Relaxed point defects in ZnGeIn2N4 (P-4)

Each is one defect in a periodic cell, named by the atoms that it adds and removes. Nearby atoms may have rearranged, and its site needn't be the most stable one. Unless it was free, the lattice is the bulk crystal's, which may come from another functional.

One In vacancy (Ge20In39N80Zn20, charge -3), relaxed in r2SCAN:
159
Lattice="9.5386 0 0 0 9.5386 0 0 0 23.506" pbc="T T T"
Zn 4.769 0.002 -0.001
Ge 2.386 2.384 -0.001
Ge 7.154 2.384 -0.001
Zn 0.001 4.77 -0.001
Zn 4.77 4.765 -0.001
Ge 2.384 7.153 -0.001
Ge 7.156 7.153 -0.001
Zn 0 9.535 -0.001
N 1.355 1.186 1.026
N 6.124 1.187 1.03
N 3.416 3.579 1.031
N 8.185 3.582 1.027
N 1.354 5.956 1.031
N 6.125 5.954 1.027
N 8.185 8.35 1.031
N 3.414 8.352 1.028
Ge 2.383 0 2.078
Zn -0.001 2.383 2.055
Zn 4.769 2.382 2.062
Ge 2.385 4.767 2.08
Ge 7.154 4.767 2.079
Zn 0 7.152 2.062
Zn 4.769 7.152 2.053
Ge 7.154 9.537 2.08
N 3.593 1.045 3.085
N 8.365 1.048 3.082
N 1.172 3.718 3.081
N 5.944 3.721 3.085
N 3.597 5.817 3.08
N 8.364 5.813 3.084
N 1.173 8.492 3.083
N 5.94 8.488 3.079
Zn 2.38 2.382 4.13
Zn 7.156 2.383 4.13
Ge -0.001 4.765 4.149
Ge 4.769 4.77 4.148
Zn 7.149 7.148 4.124
Zn 2.387 7.156 4.125
Ge 4.768 9.535 4.148
Ge 9.537 0.001 4.15
N 3.663 3.63 5.15
N 1.108 5.908 5.146
N 8.428 8.396 5.146
N 1.102 1.139 5.161
N 5.874 1.136 5.15
N 8.435 3.627 5.161
N 5.87 5.911 5.161
N 3.666 8.395 5.16
In 2.386 0.001 6.49
In 4.769 2.383 6.511
In 9.537 2.383 6.531
In 2.394 4.778 6.479
In 7.15 4.766 6.49
In -0.001 7.153 6.504
In 4.769 7.154 6.529
In 7.145 9.528 6.48
N 3.566 1.204 7.783
N 8.311 1.182 7.777
N 1.225 3.587 7.776
N 5.972 3.562 7.783
N 3.562 5.965 7.81
N 8.325 5.983 7.774
N 1.212 8.323 7.774
N 5.976 8.341 7.81
In 0.012 0.02 9.13
In 4.749 0.005 9.138
In 4.79 4.764 9.138
In 9.528 4.751 9.131
In 2.351 2.374 9.164
In 7.189 2.395 9.166
In 7.15 7.133 9.161
In 2.391 7.177 9.16
N 1.176 1.187 10.366
N 5.956 1.185 10.432
N 3.583 3.584 10.431
N 8.365 3.583 10.368
N 1.194 5.968 10.425
N 8.349 8.341 10.425
N 5.974 5.936 10.465
N 3.567 8.372 10.466
In 2.28 0.099 11.737
In 7.261 4.671 11.739
In 4.773 7.155 11.749
In 7.253 0.09 11.763
In 4.768 2.385 11.756
In 2.289 4.68 11.763
In 0.001 7.154 11.756
N 3.574 5.943 13.036
N 5.969 8.367 13.038
N 3.576 1.185 13.076
N 8.339 1.16 13.149
N 1.201 3.611 13.148
N 5.962 3.585 13.075
N 8.346 5.962 13.081
N 1.197 8.347 13.08
In 2.351 2.4 14.342
In 7.19 2.374 14.342
In 2.393 7.132 14.342
In 7.15 7.178 14.341
In 4.792 0.007 14.362
In 9.527 0.016 14.374
In 0.016 4.756 14.375
In 4.75 4.765 14.362
N 1.208 1.2 15.729
N 5.953 1.222 15.726
N 3.59 3.55 15.725
N 8.333 3.573 15.729
N 1.2 6.007 15.735
N 5.96 5.985 15.693
N 3.583 8.327 15.693
N 8.344 8.303 15.734
In 7.153 0.002 16.972
In 0.002 2.387 17.013
In 4.771 2.386 17.036
In 2.389 4.769 16.972
In 7.144 4.782 16.983
In 0.001 7.154 17.043
In 4.771 7.155 17.013
In 2.396 9.527 16.983
N 8.401 1.103 18.341
N 1.143 3.667 18.342
N 3.634 5.875 18.343
N 5.909 8.434 18.343
N 3.627 1.099 18.354
N 5.916 3.671 18.354
N 8.393 5.871 18.358
N 1.149 8.437 18.358
Ge 0.002 0.003 19.355
Zn 2.383 2.385 19.37
Zn 7.16 2.385 19.369
Ge 0.002 4.767 19.355
Ge 4.771 4.772 19.356
Zn 2.391 7.151 19.374
Zn 7.151 7.158 19.374
Ge 4.771 9.537 19.356
N 1.048 1.177 20.422
N 5.82 1.174 20.419
N 3.722 3.596 20.419
N 8.494 3.593 20.422
N 1.05 5.942 20.42
N 5.817 5.944 20.425
N 3.725 8.364 20.425
N 8.492 8.366 20.42
Zn 2.385 0 21.442
Zn 7.156 0.001 21.443
Ge 0.001 2.385 21.429
Ge 4.771 2.384 21.422
Zn 2.385 4.768 21.443
Zn 7.156 4.769 21.442
Ge 0.001 7.153 21.423
Ge 4.77 7.154 21.43
N 3.583 1.355 22.473
N 8.352 1.352 22.477
N 1.189 3.416 22.477
N 5.958 3.414 22.473
N 3.582 6.122 22.478
N 8.353 6.124 22.474
N 1.188 8.184 22.474
N 5.958 8.186 22.478

One In vacancy (Ge20In39N80Zn20, charge -2, atomic moments summing to 0.7 μB), relaxed in r2SCAN:
159
Lattice="9.5386 0 0 0 9.5386 0 0 0 23.506" pbc="T T T"
Zn 4.77 0.001 0.001
Ge 2.386 2.384 0.001
Ge 7.155 2.385 0.001
Zn 0 4.769 0.001
Zn 4.77 4.766 0.001
Ge 2.385 7.153 0.001
Ge 7.156 7.153 0.001
Zn 0.001 9.537 0.001
N 1.355 1.185 1.027
N 6.124 1.187 1.028
N 3.416 3.58 1.029
N 8.185 3.582 1.028
N 1.354 5.956 1.028
N 6.125 5.954 1.026
N 3.415 8.351 1.027
N 8.186 8.351 1.029
Ge 2.385 -0.001 2.078
Ge 7.154 -0.001 2.078
Zn 0 2.383 2.054
Zn 4.77 2.383 2.059
Ge 2.384 4.768 2.078
Ge 7.154 4.768 2.079
Zn 0 7.152 2.059
Zn 4.769 7.152 2.053
N 3.595 1.046 3.084
N 8.365 1.048 3.081
N 1.173 3.719 3.081
N 5.943 3.722 3.084
N 3.596 5.816 3.08
N 8.364 5.815 3.084
N 1.174 8.491 3.083
N 5.941 8.49 3.079
Ge -0.001 0.001 4.146
Zn 2.383 2.384 4.121
Zn 7.155 2.383 4.121
Ge 0 4.766 4.146
Ge 4.768 4.771 4.146
Zn 2.386 7.155 4.12
Zn 7.151 7.15 4.119
Ge 4.769 9.536 4.146
N 1.108 5.907 5.148
N 8.43 8.398 5.147
N 1.104 1.14 5.159
N 5.875 1.136 5.151
N 3.664 3.63 5.152
N 8.434 3.627 5.159
N 5.869 5.912 5.159
N 3.667 8.394 5.159
In 2.387 -0.001 6.478
In -0.001 2.384 6.521
In 4.769 2.383 6.506
In 2.394 4.778 6.474
In 7.149 4.768 6.478
In -0.001 7.153 6.498
In 4.769 7.154 6.521
In 7.146 9.529 6.473
N 3.564 1.202 7.781
N 8.313 1.183 7.777
N 1.224 3.585 7.777
N 5.972 3.565 7.781
N 3.563 5.966 7.809
N 8.324 5.981 7.773
N 1.213 8.323 7.773
N 5.976 8.34 7.809
In 0.02 0.023 9.116
In 4.751 0.005 9.124
In 9.52 4.747 9.118
In 4.788 4.763 9.126
In 7.149 7.131 9.147
In 2.391 7.176 9.147
In 2.345 2.362 9.152
In 7.193 2.405 9.151
N 1.165 1.192 10.38
N 5.956 1.192 10.424
N 3.581 3.576 10.426
N 8.374 3.575 10.38
N 1.187 5.969 10.42
N 8.355 8.339 10.42
N 5.969 5.94 10.463
N 3.572 8.368 10.463
In 2.29 0.092 11.723
In 7.248 0.086 11.715
In 4.769 2.383 11.747
In 2.286 4.679 11.72
In 7.251 4.678 11.724
In 4.771 7.154 11.74
In 0.001 7.152 11.75
N 3.555 5.927 13.036
N 5.986 8.381 13.039
N 3.577 1.185 13.074
N 5.96 3.585 13.073
N 8.346 5.956 13.078
N 1.195 8.351 13.076
N 8.297 1.122 13.196
N 1.233 3.638 13.191
In 2.389 7.138 14.343
In 7.154 7.17 14.344
In 4.786 0.006 14.366
In 2.38 2.375 14.371
In 7.158 2.403 14.373
In 4.755 4.768 14.366
In 9.527 4.778 14.405
In 0.021 9.531 14.408
N 1.211 1.203 15.737
N 5.953 1.217 15.722
N 3.589 3.556 15.722
N 8.333 3.57 15.736
N 1.201 6.003 15.728
N 5.96 5.987 15.691
N 3.582 8.324 15.69
N 8.343 8.308 15.727
In 7.153 0 16.983
In 0.002 2.386 17.031
In 4.77 2.386 17.044
In 2.389 4.772 16.984
In 7.141 4.786 16.996
In 0.002 7.154 17.049
In 4.771 7.155 17.021
In 2.4 9.524 16.996
N 8.4 1.102 18.34
N 1.143 3.668 18.341
N 3.634 5.876 18.34
N 5.909 8.434 18.34
N 3.63 1.1 18.351
N 5.913 3.67 18.351
N 8.395 5.874 18.354
N 1.147 8.435 18.354
Ge 0.002 0.002 19.361
Zn 2.386 2.386 19.384
Zn 7.158 2.384 19.384
Ge 0.002 4.768 19.36
Ge 4.77 4.773 19.362
Zn 2.391 7.15 19.387
Zn 7.152 7.16 19.387
Ge 4.773 9.536 19.363
N 1.049 1.177 20.419
N 5.82 1.175 20.418
N 3.723 3.596 20.418
N 8.494 3.594 20.419
N 1.049 5.943 20.418
N 5.817 5.946 20.421
N 3.725 8.363 20.421
N 8.493 8.366 20.418
Ge 0.001 2.385 21.431
Ge 4.771 2.385 21.428
Ge 0.001 7.154 21.427
Ge 4.771 7.154 21.433
Zn 2.386 0 21.45
Zn 7.157 0.001 21.453
Zn 2.385 4.768 21.452
Zn 7.156 4.769 21.45
N 3.582 1.354 22.472
N 8.352 1.354 22.475
N 1.189 3.415 22.475
N 5.959 3.415 22.472
N 3.582 6.122 22.475
N 8.352 6.124 22.473
N 1.189 8.184 22.472
N 5.959 8.185 22.476

One interstitial N atom (Ge20In40N81Zn20, charge +1), loosely relaxed in r2SCAN:
161
Lattice="9.5386 0 0 0 9.5386 0 0 0 23.506" pbc="T T T"
N 1.336 1.174 1.046
N 6.11 1.209 1.04
N 3.418 3.62 0.981
N 8.176 3.594 1.018
N 1.344 5.956 0.988
N 6.124 5.967 0.996
N 3.385 8.313 1.008
N 8.181 8.364 0.987
Zn 4.98 2.666 1.918
Zn 9.516 2.403 2.036
Ge 2.372 4.791 2.047
Zn 4.764 7.122 2.014
Zn 9.499 7.123 1.998
Ge 2.204 9.365 2.007
Ge 7.171 0.001 2.052
Ge 7.181 4.822 2.056
N 1.093 3.816 3.048
N 3.583 0.648 3.096
N 8.357 1.05 3.088
N 3.574 1.919 3.092
N 6.015 3.819 3.127
N 3.584 5.818 3.086
N 8.358 5.862 3.087
N 1.078 8.401 3.117
N 6.024 8.404 3.056
Zn 7.165 2.403 4.109
Zn 2.364 7.119 4.134
Zn 7.186 7.127 4.144
Zn 2.145 2.649 4.236
Ge 4.765 4.798 4.161
Ge 9.503 4.825 4.155
Ge 4.932 9.354 4.207
Ge 9.506 9.536 4.155
N 5.88 1.117 5.148
N 1.107 1.155 5.143
N 8.435 3.644 5.172
N 3.644 3.676 5.208
N 1.089 5.919 5.197
N 5.864 5.925 5.196
N 3.677 8.358 5.175
N 8.423 8.411 5.2
In 2.389 0.006 6.454
In 7.161 0.007 6.507
In 4.756 2.375 6.488
In 9.524 2.392 6.522
In 2.361 4.802 6.524
In 7.146 4.766 6.483
In 9.529 7.165 6.537
In 4.77 7.135 6.567
N 3.552 1.196 7.789
N 8.325 1.21 7.815
N 1.201 3.569 7.816
N 5.967 3.558 7.791
N 3.544 5.973 7.843
N 8.312 5.968 7.811
N 1.22 8.36 7.796
N 5.98 8.351 7.82
In 0.005 0.009 9.117
In 4.76 0.01 9.118
In 2.385 2.38 9.141
In 7.14 2.391 9.148
In 4.769 4.757 9.119
In 9.523 4.769 9.122
In 2.369 7.173 9.159
In 7.153 7.157 9.156
N 1.184 1.195 10.442
N 5.948 1.192 10.441
N 3.577 3.576 10.439
N 8.342 3.581 10.443
N 1.173 5.961 10.438
N 5.947 5.957 10.437
N 3.579 8.362 10.443
N 8.355 8.359 10.437
In 2.378 0.005 11.764
In 7.151 0.005 11.756
In 4.761 2.384 11.766
In 9.533 2.39 11.765
In 2.379 4.771 11.751
In 7.144 4.771 11.76
In 4.764 7.158 11.757
In 9.532 7.156 11.764
N 3.576 1.188 13.076
N 8.346 1.186 13.073
N 1.184 3.589 13.071
N 5.95 3.584 13.073
N 3.576 5.957 13.066
N 8.342 5.956 13.07
N 1.182 8.354 13.071
N 5.953 8.356 13.068
In 4.767 0.001 14.403
In 9.536 0.001 14.402
In 2.381 2.39 14.373
In 7.151 2.388 14.372
In 4.765 4.775 14.399
In 9.533 4.774 14.401
In 2.382 7.155 14.368
In 7.148 7.158 14.37
N 1.19 1.217 15.701
N 5.96 1.217 15.701
N 3.569 3.562 15.701
N 8.337 3.559 15.701
N 1.192 5.986 15.7
N 5.959 5.987 15.701
N 3.568 8.326 15.701
N 8.336 8.328 15.701
In 2.377 -0.001 16.99
In 7.149 0.003 16.992
In 4.764 2.388 17.031
In 9.532 2.386 17.032
In 2.378 4.771 16.992
In 7.146 4.771 16.991
In 4.762 7.154 17.035
In 9.533 7.154 17.031
N 3.618 1.11 18.322
N 8.388 1.112 18.329
N 1.13 3.668 18.325
N 5.899 3.669 18.328
N 3.619 5.875 18.33
N 8.39 5.876 18.326
N 1.128 8.438 18.326
N 5.898 8.441 18.324
Ge 4.756 0.007 19.34
Ge 9.526 0.005 19.344
Ge 4.758 4.77 19.348
Ge 9.528 4.77 19.344
Zn 2.37 2.385 19.365
Zn 7.14 2.391 19.376
Zn 2.367 7.153 19.372
Zn 7.142 7.159 19.364
N 1.039 1.176 20.398
N 5.803 1.177 20.397
N 3.711 3.589 20.399
N 8.486 3.596 20.402
N 1.037 5.939 20.4
N 5.81 5.948 20.395
N 3.708 8.37 20.388
N 8.477 8.368 20.395
Zn 2.377 0.005 21.418
Zn 7.134 0.004 21.418
Ge 4.757 2.38 21.409
Ge 9.535 2.385 21.407
Zn 2.367 4.749 21.421
Zn 7.148 4.775 21.417
Ge 4.762 7.166 21.39
Ge 9.525 7.154 21.396
N 3.578 6.119 22.425
N 8.34 6.129 22.449
N 1.18 8.185 22.441
N 3.574 1.346 22.47
N 8.341 1.355 22.451
N 1.183 3.397 22.475
N 5.951 3.412 22.453
N 5.933 8.2 22.457
Zn 4.786 4.806 23.426
Ge 2.371 7.128 23.441
Zn 9.513 9.537 23.439
Zn 4.748 0.007 23.495
Ge 2.385 2.37 23.503
Ge 7.159 2.392 23.477
Zn 9.526 4.763 23.462
Ge 7.143 7.169 23.464

One interstitial N atom (Ge20In40N81Zn20, charge +2, atomic moments summing to 0.7 μB), loosely relaxed in r2SCAN:
161
Lattice="9.5386 0 0 0 9.5386 0 0 0 23.506" pbc="T T T"
N 1.331 1.192 1.026
N 6.107 1.207 1.024
N 3.398 3.613 0.973
N 8.173 3.59 1.014
N 1.339 5.956 0.995
N 6.116 5.966 1.003
N 3.389 8.307 0.981
N 8.17 8.363 1.001
Zn 4.988 2.7 1.786
Ge 2.16 9.334 1.9
Zn 9.509 2.407 2.034
Ge 2.369 4.791 2.046
Zn 4.752 7.118 2.012
Zn 9.494 7.119 1.995
Ge 7.162 0.011 2.052
Ge 7.171 4.809 2.05
N 3.588 0.661 3.094
N 8.354 1.056 3.084
N 3.594 1.859 3.111
N 1.119 3.784 3.062
N 5.979 3.782 3.108
N 3.581 5.814 3.083
N 8.356 5.843 3.084
N 1.11 8.432 3.108
N 5.988 8.429 3.059
Zn 7.166 2.403 4.111
Zn 2.368 7.116 4.13
Zn 7.191 7.124 4.146
Ge 9.512 0.014 4.151
Ge 4.763 4.798 4.159
Ge 9.505 4.812 4.159
Zn 2.136 2.684 4.346
Ge 4.975 9.313 4.311
N 5.883 1.126 5.176
N 1.116 1.157 5.153
N 8.431 3.636 5.171
N 3.654 3.677 5.223
N 1.091 5.918 5.188
N 5.866 5.922 5.186
N 3.668 8.355 5.196
N 8.432 8.418 5.187
In 2.386 0.009 6.49
In 7.183 0.001 6.535
In 4.759 2.383 6.529
In 9.52 2.397 6.544
In 2.36 4.818 6.545
In 7.153 4.771 6.492
In 9.531 7.165 6.539
In 4.78 7.115 6.59
N 3.556 1.195 7.806
N 8.33 1.214 7.827
N 1.207 3.57 7.818
N 5.976 3.571 7.804
N 8.322 5.968 7.812
N 5.984 8.348 7.82
N 1.212 8.358 7.806
N 3.545 5.975 7.856
In 0.004 0.01 9.139
In 4.766 0.003 9.134
In 4.772 4.764 9.142
In 9.532 4.771 9.134
In 2.386 2.386 9.156
In 7.146 2.395 9.164
In 2.367 7.176 9.175
In 7.16 7.155 9.162
N 1.188 1.196 10.448
N 5.95 1.194 10.445
N 3.583 3.577 10.446
N 8.349 3.585 10.448
N 1.177 5.961 10.448
N 5.957 5.961 10.446
N 8.355 8.356 10.445
N 3.579 8.361 10.451
In 2.379 0.006 11.776
In 7.155 0.007 11.765
In -0.001 2.39 11.774
In 4.764 2.384 11.778
In 2.386 4.772 11.764
In 7.15 4.771 11.774
In 4.768 7.159 11.769
In 9.535 7.158 11.777
N 3.576 1.189 13.082
N 8.349 1.19 13.074
N 1.186 3.593 13.073
N 5.954 3.584 13.078
N 3.58 5.959 13.071
N 8.345 5.96 13.079
N 1.184 8.355 13.08
N 5.956 8.36 13.071
In 4.769 0.003 14.406
In 9.536 0.006 14.406
In 2.38 2.393 14.377
In 7.155 2.388 14.377
In 4.766 4.773 14.402
In 9.537 4.774 14.405
In 2.386 7.155 14.375
In 7.148 7.162 14.377
N 1.192 1.22 15.703
N 5.961 1.22 15.702
N 3.568 3.565 15.702
N 8.339 3.563 15.702
N 1.192 5.989 15.703
N 5.958 5.988 15.701
N 3.57 8.33 15.701
N 8.337 8.332 15.702
In 2.377 0.001 16.986
In 7.147 0.006 16.988
In 4.763 2.39 17.026
In 9.531 2.387 17.027
In 2.378 4.773 16.99
In 7.145 4.772 16.987
In 4.761 7.156 17.029
In 9.531 7.157 17.027
N 3.619 1.111 18.319
N 8.387 1.112 18.328
N 1.128 3.669 18.326
N 5.899 3.671 18.325
N 3.619 5.878 18.329
N 8.388 5.878 18.323
N 1.128 8.439 18.325
N 5.897 8.441 18.323
Ge 4.755 0.007 19.332
Ge 9.525 0.003 19.336
Zn 2.369 2.381 19.347
Ge 4.758 4.771 19.338
Ge 9.524 4.772 19.336
Zn 7.138 7.159 19.347
Zn 7.136 2.393 19.357
Zn 2.365 7.155 19.355
N 1.038 1.173 20.393
N 5.804 1.177 20.394
N 3.711 3.59 20.392
N 8.478 3.599 20.399
N 1.034 5.941 20.396
N 5.81 5.946 20.392
N 3.706 8.372 20.387
N 8.474 8.368 20.392
Ge 4.756 2.382 21.392
Ge 9.531 2.384 21.385
Zn 2.36 4.744 21.392
Zn 7.146 4.781 21.408
Ge 4.761 7.165 21.375
Ge 9.516 7.151 21.385
Zn 2.368 9.536 21.404
Zn 7.13 9.537 21.401
N 8.344 1.351 22.44
N 3.577 6.11 22.413
N 1.172 8.179 22.441
N 3.572 1.348 22.457
N 1.171 3.404 22.46
N 5.945 3.41 22.457
N 8.336 6.13 22.453
N 5.932 8.193 22.453
Zn 4.755 0.006 23.445
Zn 4.787 4.815 23.398
Zn 9.518 4.764 23.445
Ge 2.365 7.108 23.417
Zn 9.49 9.523 23.411
Ge 2.376 2.378 23.463
Ge 7.169 2.388 23.456
Ge 7.137 7.167 23.464

One interstitial Zn atom (Ge20In40N80Zn21, charge +2), loosely relaxed in r2SCAN:
161
Lattice="9.5386 0 0 0 9.5386 0 0 0 23.506" pbc="T T T"
N 1.346 1.196 1.023
N 6.163 1.162 0.974
N 3.376 3.608 0.974
N 8.191 3.573 1.023
N 1.354 5.96 1.026
N 6.127 5.951 1.018
N 8.183 8.347 1.027
N 3.411 8.356 1.018
Zn 4.782 2.4 1.55
Zn 9.535 2.382 2.007
Ge 7.174 4.778 2.04
Zn 4.767 7.153 1.98
Zn 9.536 7.152 2.023
Ge 2.361 9.528 2.04
Ge 2.38 4.783 2.063
Ge 7.155 9.524 2.063
N 3.602 0.977 3.125
N 8.369 1.032 3.083
N 1.163 3.736 3.08
N 5.926 3.784 3.119
N 8.363 5.81 3.089
N 3.577 5.859 3.077
N 5.957 8.446 3.078
N 1.171 8.495 3.087
Zn 4.757 2.382 3.925
Zn 2.17 2.362 4.114
Zn 7.351 2.402 4.117
Zn 2.34 7.147 4.114
Zn 7.194 7.158 4.115
Ge 0.001 4.785 4.15
Ge 4.782 4.952 4.172
Ge 4.75 9.351 4.173
Ge 9.533 9.519 4.15
N 1.072 1.119 5.203
N 5.789 1.124 5.167
N 3.744 3.644 5.169
N 8.459 3.646 5.201
N 1.103 5.904 5.179
N 5.91 5.983 5.212
N 3.625 8.319 5.214
N 8.431 8.4 5.179
In 2.373 4.769 6.487
In 7.159 4.777 6.498
In 9.536 7.152 6.531
In 2.377 9.528 6.497
In 7.158 9.535 6.486
In 9.536 2.384 6.566
In 4.768 7.151 6.596
In 4.768 2.385 6.694
N 8.309 1.194 7.815
N 1.224 3.572 7.816
N 3.549 5.936 7.822
N 8.324 5.97 7.815
N 1.209 8.336 7.814
N 5.983 8.368 7.822
N 3.521 1.174 7.851
N 6.016 3.592 7.853
In 0 4.776 9.134
In 9.536 9.531 9.133
In 2.36 2.388 9.191
In 7.177 2.38 9.194
In 4.769 4.776 9.165
In 2.376 7.147 9.16
In 7.157 7.158 9.161
In 4.767 9.531 9.166
N 1.17 1.18 10.46
N 5.953 1.193 10.461
N 3.584 3.575 10.459
N 8.368 3.588 10.462
N 1.183 5.956 10.453
N 5.961 5.967 10.455
N 3.575 8.337 10.455
N 8.351 8.352 10.451
In 0.002 2.384 11.795
In 4.768 2.385 11.796
In 2.382 4.769 11.781
In 7.159 4.774 11.782
In 4.768 7.153 11.788
In 9.537 7.158 11.781
In 2.379 9.534 11.781
In 7.157 9.537 11.783
N 3.579 1.179 13.086
N 8.347 1.186 13.089
N 1.191 3.585 13.09
N 5.959 3.589 13.087
N 3.579 5.954 13.084
N 8.355 5.958 13.088
N 1.185 8.352 13.089
N 5.957 8.352 13.085
In 0 0.004 14.418
In 2.386 2.383 14.389
In 7.155 2.387 14.391
In 0.002 4.769 14.419
In 4.768 4.773 14.417
In 2.386 7.156 14.389
In 7.155 7.155 14.389
In 4.772 9.537 14.417
N 1.197 1.214 15.715
N 5.966 1.213 15.712
N 3.574 3.557 15.711
N 8.343 3.557 15.716
N 1.199 5.983 15.713
N 5.965 5.984 15.713
N 3.576 8.326 15.714
N 8.344 8.327 15.712
In 2.387 0.002 17
In 7.156 0.001 17
In 0.001 2.385 17.042
In 4.77 2.385 17.037
In 2.387 4.771 17
In 7.153 4.77 17
In 0.001 7.155 17.038
In 4.77 7.155 17.042
N 3.634 1.107 18.334
N 8.4 1.104 18.338
N 1.141 3.667 18.337
N 5.907 3.663 18.335
N 3.631 5.874 18.338
N 8.398 5.877 18.333
N 1.143 8.432 18.333
N 5.911 8.436 18.338
Ge 4.77 0.002 19.348
Ge 4.771 4.768 19.348
Ge 9.537 4.773 19.345
Ge 0.004 9.536 19.346
Zn 2.392 2.388 19.367
Zn 7.149 2.383 19.368
Zn 2.384 7.154 19.371
Zn 7.156 7.155 19.371
N 1.058 1.174 20.396
N 5.818 1.172 20.412
N 3.723 3.598 20.412
N 8.484 3.597 20.397
N 1.046 5.945 20.404
N 5.819 5.941 20.405
N 3.721 8.368 20.405
N 8.494 8.363 20.404
Ge 0.002 2.385 21.378
Ge 4.77 2.385 21.403
Zn 2.383 4.778 21.415
Zn 7.16 4.777 21.417
Ge 0 7.154 21.405
Ge 4.769 7.155 21.395
Zn 2.38 9.532 21.417
Zn 7.156 9.529 21.415
N 8.373 1.344 22.441
N 1.168 3.425 22.443
N 3.582 1.36 22.473
N 5.957 3.409 22.474
N 3.579 6.134 22.456
N 8.354 6.123 22.464
N 1.184 8.185 22.464
N 5.959 8.175 22.457
Ge 2.343 2.385 23.448
Ge 7.198 2.382 23.445
Zn 4.779 4.811 23.431
Zn 4.759 9.499 23.435
Zn 0.006 4.781 23.465
Ge 2.378 7.154 23.479
Ge 7.159 7.153 23.48
Zn 9.532 9.525 23.465

One interstitial Ge atom (Ge21In40N80Zn20, charge +4), loosely relaxed in r2SCAN:
161
Lattice="9.5386 0 0 0 9.5386 0 0 0 23.506" pbc="T T T"
N 1.278 1.183 0.994
N 6.193 1.216 0.968
N 3.383 3.554 1.019
N 8.206 3.602 1.039
N 1.357 5.911 1.018
N 6.122 5.957 1.016
N 3.359 8.297 0.978
N 8.176 8.357 0.992
Ge 4.517 1.99 1.217
Zn 9.518 2.407 2.04
Zn 4.762 7.145 1.976
Zn 9.53 7.147 2.018
Ge 2.301 9.49 1.97
Ge 2.387 4.801 2.117
Ge 7.161 4.792 2.058
Ge 7.189 9.524 2.066
N 3.746 1.005 2.774
N 5.986 8.44 3.023
N 8.371 1.053 3.073
N 1.142 3.77 3.076
N 5.947 3.822 3.148
N 8.358 5.841 3.078
N 3.584 5.883 3.085
N 1.163 8.507 3.067
Zn 4.703 2.444 3.808
Ge 0.006 0.016 4.144
Zn 7.327 2.425 4.128
Zn 2.348 7.184 4.119
Zn 7.211 7.177 4.124
Ge 4.822 9.393 4.091
Ge 9.521 4.829 4.16
Ge 4.804 4.983 4.178
Zn 2.131 2.549 4.251
N 5.788 1.186 5.071
N 3.727 3.656 5.133
N 3.642 8.425 5.114
N 1.11 1.159 5.164
N 8.46 3.671 5.191
N 1.109 5.943 5.162
N 5.906 6.029 5.213
N 8.439 8.443 5.161
In 2.391 0.023 6.491
In 7.157 0.038 6.473
In 2.365 4.818 6.506
In 7.161 4.81 6.503
In 9.534 7.187 6.531
In 9.535 2.413 6.567
In 4.754 7.223 6.565
In 4.773 2.405 6.661
N 3.538 1.2 7.825
N 8.313 1.219 7.793
N 1.231 3.593 7.802
N 6.009 3.611 7.819
N 3.562 5.988 7.787
N 8.331 5.998 7.802
N 1.222 8.366 7.787
N 5.985 8.409 7.791
In 9.537 0.01 9.122
In 4.766 4.799 9.141
In 9.534 4.792 9.128
In 7.152 7.185 9.145
In 4.769 0.014 9.158
In 2.373 2.405 9.179
In 7.166 2.4 9.175
In 2.375 7.171 9.152
N 1.179 1.193 10.434
N 5.959 1.206 10.444
N 3.593 3.593 10.435
N 8.367 3.595 10.438
N 1.188 5.968 10.43
N 5.963 5.981 10.426
N 3.58 8.353 10.434
N 8.354 8.366 10.429
In 7.154 0.002 11.765
In -0.001 2.387 11.771
In 4.767 2.392 11.776
In 2.38 4.775 11.758
In 7.155 4.781 11.755
In 4.765 7.155 11.763
In 9.534 7.16 11.759
In 2.374 9.534 11.762
N 3.579 1.177 13.063
N 8.352 1.184 13.069
N 1.192 3.585 13.066
N 5.965 3.591 13.066
N 3.582 5.952 13.063
N 8.352 5.958 13.067
N 1.186 8.346 13.07
N 5.959 8.346 13.063
In 2.378 2.373 14.359
In 7.15 2.376 14.363
In 4.765 4.766 14.389
In 9.533 4.761 14.389
In 2.382 7.143 14.364
In 7.147 7.146 14.368
In 4.764 9.523 14.386
In 9.532 9.53 14.392
N 1.197 1.199 15.696
N 5.964 1.194 15.688
N 3.573 3.543 15.686
N 8.341 3.544 15.696
N 1.197 5.967 15.694
N 5.958 5.973 15.703
N 3.576 8.307 15.699
N 8.338 8.317 15.698
In 4.759 2.357 16.99
In 9.535 2.366 17.006
In 2.379 4.743 16.962
In 7.14 4.745 16.969
In 4.762 7.135 17.024
In 9.531 7.134 16.999
In 2.384 9.522 16.966
In 7.14 9.518 16.97
N 3.627 1.087 18.324
N 8.387 1.09 18.326
N 1.148 3.633 18.325
N 5.896 3.621 18.314
N 3.622 5.834 18.336
N 8.389 5.854 18.309
N 1.141 8.412 18.318
N 5.895 8.428 18.344
Ge 4.759 0 19.338
Zn 2.399 2.359 19.336
Zn 7.131 2.358 19.333
Ge 4.762 4.712 19.32
Ge 9.53 4.745 19.298
Zn 2.362 7.1 19.31
Zn 7.146 7.13 19.322
Ge 9.518 9.506 19.299
N 1.06 1.142 20.395
N 3.724 3.539 20.447
N 8.473 3.573 20.364
N 1.03 5.914 20.379
N 5.815 5.89 20.367
N 8.481 8.343 20.384
N 3.721 8.354 20.42
N 5.794 1.153 20.453
Zn 2.211 9.306 21.244
Ge 9.516 2.365 21.334
Ge 4.768 7.08 21.345
Ge 4.838 2.413 21.447
Zn 2.375 4.759 21.361
Zn 7.18 4.776 21.379
Ge 9.504 7.108 21.364
Zn 7.161 9.511 21.39
N 8.36 1.347 22.428
N 1.137 3.432 22.398
N 3.572 6.082 22.433
N 5.977 8.108 22.394
N 6 3.455 22.491
N 8.344 6.099 22.453
N 1.142 8.121 22.456
N 3.815 1.511 22.889
Zn 4.662 9.231 23.269
Ge 2.212 2.405 23.445
Ge 7.25 2.44 23.437
Zn 4.803 4.826 23.437
Ge 2.35 7.082 23.444
Zn 9.5 9.505 23.418
Zn 9.521 4.786 23.471
Ge 7.162 7.13 23.47
